Relaxed crystal structures

Ho3TlS (Pnma), relaxed in r2SCAN+rVV10:
{"group": "Pnma", "cell": {"a": 8.892, "b": 3.886, "c": 14.528}, "sites": [["Ho", "4c", 0.0294, 0.25, 0.1115], ["Ho", "4c", 0.1655, 0.25, 0.5115], ["Ho", "4c", 0.2901, 0.25, 0.7821], ["Tl", "4c", 0.4353, 0.25, 0.1717], ["S", "4c", 0.1597, 0.25, 0.9452]]}

MnCo8 (I4/mmm), relaxed in r2SCAN+rVV10:
{"group": "I4/mmm", "cell": {"a": 7.485, "c": 3.532}, "sites": [["Mn", "2a", 0, 0, 0], ["Co", "8h", 0.3276, 0.3276, 0], ["Co", "8i", 0.3399, 0, 0]]}

Co (Fm-3m), relaxed in r2SCAN+rVV10:
{"group": "Fm-3m", "cell": {"a": 3.499}, "sites": [["Co", "4a", 0, 0, 0]]}

Co (Fm-3m), relaxed in OFR2:
{"group": "Fm-3m", "cell": {"a": 3.477}, "sites": [["Co", "4a", 0, 0, 0]]}

Co (Im-3m), relaxed in OFR2:
{"group": "Im-3m", "cell": {"a": 2.777}, "sites": [["Co", "2a", 0, 0, 0]]}

FeCo4Al (C2/m), relaxed in r2SCAN+rVV10:
{"group": "C2/m", "cell": {"a": 8.914, "b": 2.852, "c": 5.609, "beta": 108.22}, "sites": [["Fe", "2a", 0, 0, 0], ["Co", "4i", 0.3309, 0, 0.1588], ["Co", "4i", 0.3287, 0, 0.6693], ["Al", "2c", 0, 0, 0.5]]}

FeCo4Al (P3m1), relaxed in r2SCAN+rVV10:
{"group": "P3m1", "cell": {"a": 3.991, "c": 4.886}, "sites": [["Al", "1a", 0, 0, 0], ["Co", "1b", "1/3", "2/3", 0.1715], ["Fe", "1c", "2/3", "1/3", 0.3266], ["Co", "1a", 0, 0, 0.5007], ["Co", "1b", "1/3", "2/3", 0.6673], ["Co", "1c", "2/3", "1/3", 0.8253]]}

MnFeSn4 (I422), relaxed in r2SCAN+rVV10:
{"group": "I422", "cell": {"a": 6.635, "c": 5.375}, "sites": [["Mn", "2a", 0, 0, 0], ["Fe", "2b", 0, 0, 0.5], ["Sn", "8j", 0.3384, 0.8384, 0.25]]}

ZnSn2 (I4/mcm), relaxed in r2SCAN+rVV10:
{"group": "I4/mcm", "cell": {"a": 7.348, "c": 5.069}, "sites": [["Zn", "4a", 0, 0, 0.25], ["Sn", "8h", 0.1561, 0.6561, 0]]}

CoTiO3 (R-3), relaxed in r2SCAN+rVV10:
{"group": "R-3", "cell": {"a": 5.042, "c": 13.771}, "sites": [["Co", "6c", 0, 0, 0.1444], ["Ti", "6c", 0, 0, 0.3553], ["O", "18f", 0.019, 0.3697, 0.92]]}

VSiO3 (C2/c), relaxed in r2SCAN+rVV10:
{"group": "C2/c", "cell": {"a": 9.557, "b": 8.915, "c": 4.921, "beta": 99.89}, "sites": [["V", "4e", 0, 0.0932, 0.25], ["V", "4e", 0, 0.7291, 0.25], ["Si", "8f", 0.1997, 0.41, 0.2935], ["O", "8f", 0.1252, 0.2663, 0.1445], ["O", "8f", 0.128, 0.0917, 0.6474], ["O", "8f", 0.1457, 0.4414, 0.5939]]}

CoSn2 (I4/mcm), relaxed in r2SCAN+rVV10:
{"group": "I4/mcm", "cell": {"a": 6.295, "c": 5.432}, "sites": [["Co", "4a", 0, 0, 0.25], ["Sn", "8h", 0.1671, 0.6671, 0]]}

CoSn2 (I4/mcm), relaxed in OFR2:
{"group": "I4/mcm", "cell": {"a": 6.279, "c": 5.413}, "sites": [["Co", "4a", 0, 0, 0.25], ["Sn", "8h", 0.1663, 0.6663, 0]]}
